Relaxed surfaces of NiMoO4 (P2/c)

Miller indices refer to the conventional cell with roughly a = 4.6 Å, b = 5.7 Å, c = 4.9 Å, beta = 90.8°. A slab's termination, or an adsorbate's site, needn't be the most stable one. Unless it was free, the lattice is the bulk crystal's, which may come from another functional.

A (121) slab (20 Mo, 20 Ni and 80 O atoms), relaxed in r2SCAN+U:
120
Lattice="10.8212 0 0 2.8771 10.9072 0 0 0 27.8475" pbc="T T F"
O 10.402 2.261 7.334
O 6.43 7.715 7.334
Mo 9.979 2.402 8.958
Mo 6.007 7.856 8.958
O 8.19 2.909 9.095
O 4.217 8.363 9.095
O 7.456 0.034 9.421
O 3.484 5.488 9.421
O 2.242 0.317 9.557
O 5.646 3.527 9.641
Ni 7.402 4.654 9.579
O 9.092 5.77 9.557
O 12.495 8.98 9.641
Ni 3.429 10.108 9.579
O 2.988 2.765 9.659
O 10.999 3.62 9.696
O 9.837 8.219 9.659
O 7.026 9.073 9.696
O 10.262 0.811 9.795
Ni 6.728 1.806 9.804
O 6.29 6.265 9.795
Ni 2.756 7.259 9.804
Mo 4.057 4.087 10.345
Mo 10.907 9.541 10.345
Mo 2.708 1.256 10.98
Mo 9.557 6.71 10.98
O 7.415 4.435 11.565
O 2.2 4.604 11.599
O 3.442 9.889 11.565
O 9.049 10.058 11.599
O 1.18 1.766 11.7
O 6.855 1.774 11.737
Ni 11.241 3.667 11.677
O 2.883 7.227 11.737
O 8.03 7.22 11.7
Ni 7.269 9.12 11.677
O 4.016 2.492 11.755
O 10.866 7.945 11.755
Ni 10.291 0.67 11.92
O 9.485 2.579 11.873
O 4.602 5.09 11.872
Ni 6.319 6.124 11.92
O 5.513 8.033 11.873
O 11.451 10.544 11.872
O 10.199 5.352 11.996
O 6.226 10.806 11.996
Mo 7.957 3.084 12.639
Mo 3.985 8.537 12.639
Mo 6.808 0.1 13.037
Mo 2.836 5.553 13.036
O 5.253 0.668 13.705
Ni 4.343 2.496 13.74
O 11.317 3.438 13.729
O 12.102 6.121 13.705
Ni 11.193 7.949 13.74
O 7.344 8.892 13.729
O 6.108 3.535 13.787
O 12.957 8.989 13.787
O 7.917 1.472 13.894
O 3.945 6.925 13.894
O 10.68 0.716 13.953
O 6.708 6.17 13.953
O 2.523 1.52 14.143
O 8.517 4.106 14.061
O 3.309 4.204 14.119
Ni 10.282 5.146 14.107
O 9.373 6.974 14.143
O 4.545 9.56 14.061
O 10.158 9.657 14.119
Ni 6.31 10.6 14.107
Mo 0.968 2.088 14.811
Mo 7.817 7.542 14.811
Mo 6.668 4.558 15.208
Mo 2.696 10.011 15.208
Ni 8.307 1.518 15.927
O 4.427 2.29 15.852
Ni 4.335 6.972 15.927
O 11.276 7.743 15.852
O 10.024 2.551 15.976
O 5.141 5.062 15.974
O 6.052 8.005 15.976
O 11.99 10.516 15.974
O 0.921 0.414 16.11
O 6.596 0.422 16.147
O 10.609 5.15 16.092
O 2.624 5.875 16.147
O 7.77 5.868 16.111
O 6.637 10.604 16.093
O 1.604 3.037 16.249
Ni 3.384 3.975 16.171
O 8.454 8.491 16.249
Ni 10.233 9.429 16.171
O 7.211 3.207 16.282
O 3.239 8.66 16.282
Mo 5.069 0.932 16.867
Mo 11.918 6.385 16.867
Mo 10.568 3.554 17.503
Mo 6.596 9.008 17.503
Ni 1.048 0.382 18.044
Ni 7.897 5.836 18.044
O 8.335 1.377 18.053
O 4.363 6.831 18.053
O 3.627 4.022 18.151
O 8.98 4.115 18.206
O 11.637 4.877 18.188
O 10.476 9.476 18.151
O 5.008 9.569 18.206
O 7.665 10.33 18.189
O 5.534 1.871 18.291
Ni 7.224 2.988 18.268
O 12.383 7.325 18.291
Ni 3.252 8.441 18.268
O 11.141 2.154 18.426
O 7.169 7.608 18.426
O 6.436 4.733 18.752
O 13.285 10.186 18.752
Mo 4.647 5.239 18.89
Mo 11.496 10.693 18.89
O 4.223 5.38 20.513
O 11.073 10.834 20.513

A (12-2) slab (12 Mo, 12 Ni and 48 O atoms), relaxed in r2SCAN+U:
72
Lattice="7.4879 0 0 -3.0876 9.8862 0 0 0 26.0329" pbc="T T F"
O 4.761 1.611 7.233
O -1.288 9.411 7.528
O 3.671 9.836 8.224
O 2.095 2.159 8.296
Ni 0.077 8.29 8.308
Mo 1.021 0.758 8.572
Mo 5.332 1.096 8.724
O 1.553 7.063 8.82
O -0.407 2.172 8.885
O -1.506 4.952 9.2
O 0.993 9.702 9.257
Ni 3.107 3.418 9.416
O -0.957 7.523 9.797
O 4.682 2.43 9.915
Ni -0.023 3.731 9.947
O 3.511 5.289 9.925
O 1.356 0.175 10.214
Mo 5.348 6.227 10.24
Mo 2.121 6.615 10.408
O 3.941 7.576 10.486
O 1.764 2.926 10.788
O 0.886 5.345 10.848
O 6.047 0.608 11.018
Ni -0.01 9.204 10.976
O 1.51 7.959 11.491
Ni 4.473 9.3 11.596
O -0.849 3.225 11.673
O -1.772 5.699 11.878
O 3.524 1.014 11.956
Mo 5.353 1.977 11.969
Mo 2.166 2.34 12.428
O 3.981 3.325 12.436
O -1.298 8.46 12.396
O 2.88 6.162 12.606
Ni -0.018 4.848 12.674
O 0.898 1.108 12.763
O 3.502 8.778 13.27
O 1.52 3.725 13.427
Ni 4.418 5.038 13.359
O 5.698 1.426 13.637
O 0.42 6.561 13.597
Mo 2.235 7.546 13.605
Mo -0.952 7.91 14.064
O 0.877 8.872 14.077
O 6.173 4.187 14.155
Ni -0.073 0.586 14.437
O 5.25 6.662 14.36
O 2.89 1.928 14.542
O -1.646 9.278 15.015
Ni 4.411 0.682 15.057
O 3.514 4.541 15.185
O 2.636 6.96 15.245
O 0.46 2.31 15.547
Mo 2.28 3.271 15.625
Mo -0.948 3.659 15.793
O 3.044 9.711 15.819
O 0.889 4.597 16.108
Ni 4.424 6.155 16.086
O -0.282 7.457 16.118
O 5.357 2.363 16.236
Ni 1.293 6.468 16.617
O 3.407 0.184 16.776
O 5.907 4.935 16.833
O 4.807 7.714 17.148
O 2.848 2.823 17.213
Mo -0.932 8.79 17.309
Mo 3.379 9.129 17.461
Ni 4.324 1.596 17.725
O 2.306 7.727 17.737
O 0.729 0.05 17.809
O 5.689 0.475 18.505
O -0.361 8.275 18.8

A (12-1) slab (20 Mo, 20 Ni and 80 O atoms), relaxed in r2SCAN+U:
120
Lattice="10.8212 0 0 -3.1008 10.8457 0 0 0 26.0091" pbc="T T F"
O 0.376 1.762 6.815
O 4.225 7.107 6.86
O 1.908 4.134 7.556
O 7.206 4.241 7.614
O 5.755 9.52 7.554
O 0.244 9.673 7.61
O 3.006 1.535 7.8
O 6.872 6.941 7.812
Mo 1.468 2.433 7.931
Mo 5.325 7.82 7.946
Ni 3.391 4.732 8.609
Ni 7.235 10.125 8.619
Ni 4.479 1.769 9.005
Ni 8.347 7.185 9.012
Mo -0.067 9.655 9.248
Mo 6.896 4.227 9.252
O 6.251 2.365 9.435
O 5.2 4.993 9.366
O -0.707 7.79 9.432
O -1.769 10.408 9.359
O -0.087 5.307 9.476
O 3.771 10.727 9.475
O 0.651 2.335 9.572
O 4.517 7.755 9.59
O 8.517 3.016 9.754
O 1.555 8.445 9.754
O 9.487 0.499 9.867
O 3.354 3.176 9.907
O 2.529 5.929 9.872
O 7.215 8.586 9.913
O 4.032 0.187 10.002
O 7.899 5.603 10.007
Mo 7.83 1.22 10.092
Mo 0.87 6.647 10.092
Ni -0.523 3.606 10.608
Ni 3.335 9.031 10.611
Ni 0.499 0.764 10.899
Ni 4.36 6.187 10.912
Mo 2.887 3.115 11.668
O 1.3 3.935 11.71
O 6.766 4.146 11.669
Mo 6.747 8.536 11.676
O 5.161 9.358 11.713
O -0.198 9.572 11.669
O 7.499 1.241 11.825
O 2.263 1.335 11.754
O 0.537 6.666 11.825
O 6.126 6.755 11.762
O 4.598 1.935 12.038
O 8.461 7.354 12.041
O 10.198 2.071 12.053
O 9.443 4.756 12.089
O 3.233 7.499 12.055
O 2.477 10.184 12.088
Mo 3.96 0.106 12.219
O 3.942 4.588 12.195
Mo 7.825 5.525 12.218
O 7.803 10.008 12.196
Ni 6.356 2.572 12.868
Ni -0.605 7.996 12.87
Ni 0.437 5.081 13.14
Ni 4.297 10.505 13.141
Mo 9.795 2.126 13.79
O 2.85 3.069 13.813
Mo 2.828 7.552 13.791
O 6.711 8.489 13.814
O 8.176 2.893 13.921
O 1.211 8.321 13.92
O 3.557 0.161 13.956
O 9.156 0.296 13.971
O 7.421 5.578 13.954
O 2.192 5.723 13.969
O 6.255 0.991 14.184
O 4.528 6.322 14.247
O -0.705 6.411 14.184
O 0.67 0.896 14.255
O 0.03 3.505 14.34
O 5.493 3.719 14.296
Mo 3.906 4.541 14.333
O 3.888 8.931 14.34
O -1.468 9.142 14.299
Mo 7.766 9.962 14.341
Ni 2.434 1.467 15.11
Ni 6.294 6.89 15.097
Ni 7.319 4.046 15.398
Ni 0.355 9.471 15.402
Mo 5.925 1.011 15.917
Mo -1.038 6.431 15.917
O 9.723 2.045 16.007
O 2.755 7.474 16.002
O 4.267 1.732 16.142
O 3.439 4.491 16.096
O 8.125 7.148 16.137
O 7.299 9.901 16.102
O 9.099 4.632 16.255
O 2.137 10.061 16.255
O 6.136 5.322 16.419
O -0.819 10.742 16.437
O 6.883 2.35 16.534
O -0.081 7.77 16.533
O 1.601 2.669 16.65
O 0.539 5.287 16.577
O 5.453 8.084 16.643
O 4.403 10.712 16.574
Mo -0.101 3.422 16.761
Mo 3.757 8.85 16.757
Ni 9.275 0.462 17.004
Ni 2.306 5.892 16.997
Ni 3.419 2.952 17.39
Ni 7.262 8.345 17.4
Mo 5.328 5.257 18.063
Mo -1.636 10.644 18.079
O -0.073 0.696 18.209
O 3.782 6.136 18.198
O -0.411 3.404 18.399
O 3.448 8.836 18.396
O 4.899 3.557 18.455
O -2.076 8.943 18.453
O 6.428 5.971 19.149
O 2.557 0.469 19.194

A (10-1) slab (16 Mo, 16 Ni and 64 O atoms), relaxed in r2SCAN+U:
96
Lattice="5.6872 0 0 0 13.313 0 0 0 29.1506" pbc="T T F"
O 4.425 2.799 7.336
O 4.426 9.455 7.336
O 3.335 0.582 8.371
O 3.335 7.238 8.371
Mo 3.7 2.29 8.775
Mo 3.7 8.946 8.775
Ni 4.327 5.69 8.877
Ni 4.327 12.346 8.877
O 3.123 4.231 9.041
O 0.317 4.672 8.975
O 3.123 10.887 9.041
O 0.317 11.328 8.974
O 1.923 2.376 9.811
O 1.923 9.032 9.812
O 4.943 2.173 10.072
O 4.943 8.83 10.072
Mo 1.508 4.288 10.182
Mo 1.508 10.945 10.182
Ni 0.772 0.889 10.443
Ni 0.772 7.546 10.443
O 2.041 6.011 10.644
O 2.041 12.668 10.644
O 4.826 6.27 10.702
O 4.826 12.927 10.702
O 0.609 3.916 11.717
O 3.366 4.152 11.739
O 0.609 10.572 11.717
O 3.366 10.808 11.739
Ni 4.676 2.628 12.062
Mo 3.777 5.869 12.138
Ni 4.676 9.284 12.063
Mo 3.777 12.525 12.138
O 3.345 1.121 12.391
O 0.573 1.328 12.371
O 3.345 7.777 12.391
O 0.573 7.985 12.371
O 2.172 5.904 13.379
O 2.172 12.56 13.379
O 4.952 5.709 13.459
O 4.952 12.365 13.459
Mo 1.763 1.135 13.677
Ni 0.862 4.388 13.682
Mo 1.763 7.792 13.677
Ni 0.862 11.045 13.682
O 2.198 2.883 14.041
O 4.938 3.103 14.024
O 2.198 9.539 14.042
O 4.938 9.759 14.024
O 0.749 0.797 15.127
O 3.489 1.017 15.109
O 0.749 7.454 15.127
O 3.489 7.673 15.109
Mo 3.924 2.765 15.474
Ni 4.825 6.168 15.469
Mo 3.924 9.421 15.474
Ni 4.825 12.825 15.469
O 0.735 4.847 15.691
O 0.736 11.504 15.691
O 3.515 4.652 15.771
O 3.515 11.309 15.771
O 5.115 2.572 16.779
O 2.343 2.779 16.759
O 5.115 9.228 16.779
O 2.343 9.435 16.759
Mo 1.91 4.687 17.012
Mo 1.91 11.344 17.012
Ni 1.011 1.272 17.088
Ni 1.011 7.929 17.088
O 2.321 6.404 17.412
O 5.078 6.641 17.434
O 2.321 13.061 17.412
O 5.078 13.297 17.434
O 0.861 4.286 18.449
O 0.861 10.943 18.449
O 3.646 4.545 18.507
O 3.646 11.201 18.507
Ni 4.915 3.011 18.707
Ni 4.915 9.667 18.707
Mo 4.179 6.268 18.969
Mo 4.179 12.925 18.969
O 0.744 1.726 19.078
O 0.744 8.383 19.078
O 3.764 1.524 19.339
O 3.764 8.181 19.339
O 2.564 6.326 20.11
O 2.564 12.982 20.11
O 5.37 5.885 20.176
O 5.37 12.541 20.176
Ni 1.36 4.867 20.274
Ni 1.361 11.523 20.274
Mo 1.987 1.61 20.375
Mo 1.987 8.267 20.375
O 2.352 3.318 20.78
O 2.352 9.975 20.78
O 1.262 1.101 21.815
O 1.262 7.757 21.815
